Relaxed structures: Fm-3m ScS(100) on Fm-3m ZrN(100)

4 cells of ScS(100) on 5 of ZrN(100), with [01-1] along [01-3]; the film is strained by −1.6% and −1.6% in the plane and +0.6% along its normal. The learned potential PET-MAD placed the film on the substrate, for up to three pairs of terminations. DFT then relaxed up to 6 Å on each side of the interface, with the rest of the substrate held and the rest of the film rigid, and the same atoms of each slab alone.

The interface (30 N, 20 S, 20 Sc and 30 Zr atoms), relaxed in r2SCAN+rVV10:
100
Lattice="3.2387 6.4773 0 -6.4773 3.2387 0 0 0 38.4" pbc="T T F"
N -6.473 3.24 6.689
N -3.234 3.24 6.689
N 0.004 3.24 6.689
N -3.234 6.478 6.689
N 0.004 6.478 6.689
Zr -1.618 1.62 6.893
Zr -4.856 4.858 6.893
Zr -1.618 4.858 6.893
Zr 1.621 4.858 6.893
Zr -1.618 8.097 6.893
N -1.617 1.619 9.044
N -4.856 4.857 9.044
N -1.617 4.857 9.044
N 1.621 4.857 9.044
N -1.617 8.096 9.044
Zr -3.239 3.237 9.077
Zr -0.001 3.237 9.077
Zr -3.239 6.476 9.077
Zr 0 6.476 9.077
Zr 3.238 6.476 9.077
N 0 0 11.354
Zr -1.619 1.619 11.354
N -3.239 3.239 11.354
N 0 3.239 11.354
Zr -4.858 4.858 11.354
Zr -1.619 4.858 11.354
Zr 1.619 4.858 11.354
N -3.239 6.477 11.354
N 0 6.477 11.354
Zr -1.619 8.097 11.354
Zr 0 0 13.644
N -1.619 1.619 13.644
Zr -3.239 3.239 13.644
Zr 0 3.239 13.644
N -4.858 4.858 13.644
N -1.619 4.858 13.644
N 1.619 4.858 13.644
Zr -3.239 6.477 13.644
Zr 0 6.477 13.644
N -1.619 8.097 13.644
Zr -1.641 1.625 15.918
Zr 1.614 4.836 15.918
Zr -4.851 4.879 15.919
Zr -1.597 8.091 15.918
N 0 0 15.953
N -3.242 3.245 15.993
N -0.006 3.235 15.993
Zr -1.619 4.857 16.004
N -3.231 6.481 15.993
N 0.004 6.47 15.993
Zr 0 0 18.102
N -1.617 1.604 18.143
N -4.872 4.856 18.143
N 1.635 4.859 18.142
N -1.621 8.111 18.142
Zr -3.286 3.245 18.25
Zr -0.005 3.19 18.249
Zr -3.23 6.525 18.248
Zr 0.049 6.47 18.248
N -1.618 4.857 18.422
Sc -1.612 4.854 20.794
S -0.764 2.422 21.027
S -4.042 4.006 21.026
S 0.821 5.699 21.028
S -2.457 7.285 21.028
Sc -3.229 1.614 21.353
Sc -4.849 6.472 21.353
Sc -3.23 9.711 21.433
S -1.61 4.853 23.649
Sc -0.787 2.408 23.698
Sc -4.054 4.03 23.698
Sc 0.834 5.676 23.699
Sc -2.433 7.297 23.698
S -3.229 1.614 23.801
S -6.468 3.233 23.841
S -4.848 6.472 23.801
Sc -3.229 1.614 26.34
S -0.8 2.424 26.34
Sc -6.468 3.234 26.34
S -4.039 4.043 26.34
Sc -1.61 4.853 26.34
S 0.819 5.663 26.34
Sc -4.848 6.472 26.34
S -2.419 7.282 26.34
S -1.612 4.847 28.887
S -4.851 6.467 28.887
S 0.007 8.086 28.887
S -3.231 9.705 28.887
Sc -0.801 2.419 28.987
Sc -4.04 4.038 28.987
Sc 0.818 5.657 28.987
Sc -2.421 7.277 28.987
Sc -1.614 4.848 31.353
Sc -4.852 6.467 31.353
Sc 0.006 8.086 31.353
Sc -3.233 9.706 31.353
S -0.804 2.419 31.689
S -4.042 4.038 31.689
S 0.816 5.657 31.689
S -2.423 7.277 31.689

The strained slab of Fm-3m ScS(100) alone (20 S and 20 Sc atoms), relaxed in r2SCAN+rVV10:
40
Lattice="3.2387 6.4773 0 -6.4773 3.2387 0 0 0 24" pbc="T T F"
S -0.792 2.421 6.641
S -4.031 4.04 6.641
S 0.827 5.659 6.641
S -2.412 7.279 6.641
Sc -3.222 1.611 7.019
Sc -6.461 3.23 7.019
Sc -1.603 4.85 7.019
Sc -4.841 6.469 7.019
Sc -0.791 2.421 9.353
Sc -4.03 4.041 9.353
Sc 0.828 5.66 9.353
Sc -2.411 7.279 9.353
S -3.22 1.612 9.459
S -6.459 3.231 9.459
S -1.601 4.85 9.459
S -4.84 6.47 9.459
Sc -3.219 1.614 12.004
S -0.79 2.424 12.004
Sc -6.458 3.234 12.004
S -4.029 4.043 12.004
Sc -1.6 4.853 12.004
S 0.829 5.663 12.004
Sc -4.838 6.472 12.004
S -2.409 7.282 12.004
S -1.602 4.847 14.552
S -4.841 6.467 14.552
S 0.017 8.086 14.552
S -3.222 9.705 14.552
Sc -0.791 2.418 14.652
Sc -4.03 4.038 14.652
Sc 0.828 5.657 14.652
Sc -2.411 7.276 14.652
Sc -1.604 4.848 17.017
Sc -4.843 6.467 17.017
Sc 0.015 8.086 17.017
Sc -3.223 9.706 17.017
S -0.794 2.418 17.354
S -4.033 4.038 17.354
S 0.825 5.657 17.354
S -2.413 7.277 17.354
